Relaxed surfaces of AlMn4B5 (Pmmm)

Miller indices refer to the conventional cell with roughly a = 2.9 Å, b = 10.1 Å, c = 2.9 Å. A slab's termination, or an adsorbate's site, needn't be the most stable one. Unless it was free, the lattice is the bulk crystal's, which may come from another functional.

A (010) slab with Al2 beyond the crystal's formula (Al4B10Mn8), relaxed in r2SCAN:
22
Lattice="2.9647 0 0 0 5.7958 0 0 0 24.442" pbc="T T F"
Al 0 0 7.118
Al 0 2.898 7.118
Mn 1.482 1.449 8.713
Mn 1.482 4.347 8.713
B 0 0 9.408
B 0 2.898 9.408
B 1.482 0 10.386
B 1.482 2.898 10.386
Mn 0 1.449 11.037
Mn 0 4.347 11.037
B 1.482 0 12.221
B 1.482 2.898 12.221
Mn 0 1.449 13.405
Mn 0 4.347 13.405
B 1.482 0 14.056
B 1.482 2.898 14.056
B 0 0 15.034
B 0 2.898 15.034
Mn 1.482 1.449 15.729
Mn 1.482 4.347 15.729
Al 0 0 17.324
Al 0 2.898 17.324

A (010) slab with Al5B3Mn4 beyond the crystal's formula (Al12B38Mn32), relaxed in r2SCAN:
82
Lattice="5.9293 0 0 2.9647 5.7958 0 0 0 34.604" pbc="T T F"
Al 2.965 2.894 7.145
Al 5.929 2.894 7.145
Al 2.977 5.792 7.08
Al 5.917 5.792 7.08
Mn 1.482 1.46 8.714
Mn 4.447 4.329 8.714
Mn 4.447 1.404 8.758
Mn 7.412 4.384 8.758
B 2.989 5.792 9.347
B 5.905 5.792 9.347
B 2.965 2.894 9.436
B 5.929 2.894 9.436
B 1.482 2.884 10.417
B 4.447 2.905 10.417
B 4.447 5.792 10.373
Mn 3.025 1.38 11.022
Mn 5.869 1.38 11.022
Mn 2.904 4.408 11.021
Mn 5.99 4.408 11.021
B 1.482 0.001 12.198
B 1.482 2.865 12.227
B 4.447 2.933 12.227
B 4.447 0.001 12.281
Mn 2.96 1.454 13.388
Mn 5.934 1.454 13.388
Mn 2.969 4.352 13.388
Mn 5.924 4.352 13.388
B 1.482 0.005 14.034
B 4.447 2.9 14.043
B 7.412 2.905 14.043
B 4.447 0.004 14.068
B 0.003 0.004 15.036
B 2.961 0.004 15.036
B 2.965 2.902 15.034
B 5.929 2.902 15.034
Mn 1.482 1.452 15.691
Mn 4.447 1.456 15.694
Mn 7.412 4.348 15.694
Mn 4.447 4.352 15.691
Al 2.965 0.004 17.302
Al 5.929 0.004 17.302
Al 2.965 2.902 17.302
Al 5.929 2.902 17.302
Mn 1.482 1.456 18.91
Mn 4.447 1.452 18.913
Mn 4.447 4.348 18.91
Mn 7.412 4.352 18.913
B 2.968 0.004 19.568
B 5.926 0.004 19.568
B 2.965 2.902 19.57
B 5.929 2.902 19.57
B 1.482 0.004 20.537
B 4.447 0.005 20.57
B 4.447 2.905 20.561
B 7.412 2.9 20.561
Mn 2.969 1.454 21.216
Mn 5.925 1.454 21.216
Mn 2.96 4.352 21.216
Mn 5.934 4.352 21.216
B 1.482 0.001 22.323
B 4.447 0.001 22.406
B 4.447 2.865 22.377
B 7.412 2.933 22.377
Mn 2.904 1.38 23.582
Mn 5.99 1.38 23.582
Mn 3.025 4.408 23.583
Mn 5.869 4.408 23.583
B 4.447 2.884 24.187
B 7.412 2.905 24.187
B 7.412 5.792 24.231
B 2.965 2.894 25.168
B 5.929 2.894 25.168
B 5.954 5.792 25.257
B 8.869 5.792 25.257
Mn 1.482 1.404 25.846
Mn 4.447 4.384 25.846
Mn 4.447 1.46 25.89
Mn 7.412 4.329 25.89
Al 2.965 2.894 27.459
Al 5.929 2.894 27.459
Al 5.941 5.792 27.524
Al 8.882 5.792 27.524

A (010) slab with Al2 beyond the crystal's formula (Al6B20Mn16), relaxed in r2SCAN:
42
Lattice="2.9647 0 0 0 11.5915 0 0 0 24.442" pbc="T T F"
Al 0 5.84 7.119
Al 0 8.697 7.139
Al 0 11.554 7.12
Mn 1.482 1.434 8.7
Mn 1.482 4.368 8.7
Mn 1.482 7.26 8.74
Mn 1.482 10.134 8.74
B 0 2.901 9.365
B 0 5.821 9.408
B 0 8.697 9.418
B 0 11.573 9.408
B 1.482 2.901 10.359
B 1.482 5.815 10.398
B 1.482 8.697 10.405
B 1.482 11.579 10.398
Mn 0 1.459 11.031
Mn 0 4.344 11.031
Mn 0 7.257 11.046
Mn 0 10.136 11.046
B 1.482 2.898 12.221
B 1.482 5.833 12.221
B 1.482 8.694 12.221
B 1.482 11.555 12.221
Mn 0 1.451 13.411
Mn 0 4.337 13.411
Mn 0 7.251 13.396
Mn 0 10.13 13.396
B 1.482 5.808 14.044
B 1.482 8.69 14.037
B 1.482 11.573 14.044
B 1.482 2.894 14.083
B 0 5.814 15.034
B 0 8.69 15.024
B 0 11.566 15.034
B 0 2.895 15.077
Mn 1.482 1.428 15.742
Mn 1.482 4.361 15.742
Mn 1.482 7.253 15.702
Mn 1.482 10.127 15.702
Al 0 5.834 17.322
Al 0 8.69 17.303
Al 0 11.547 17.323
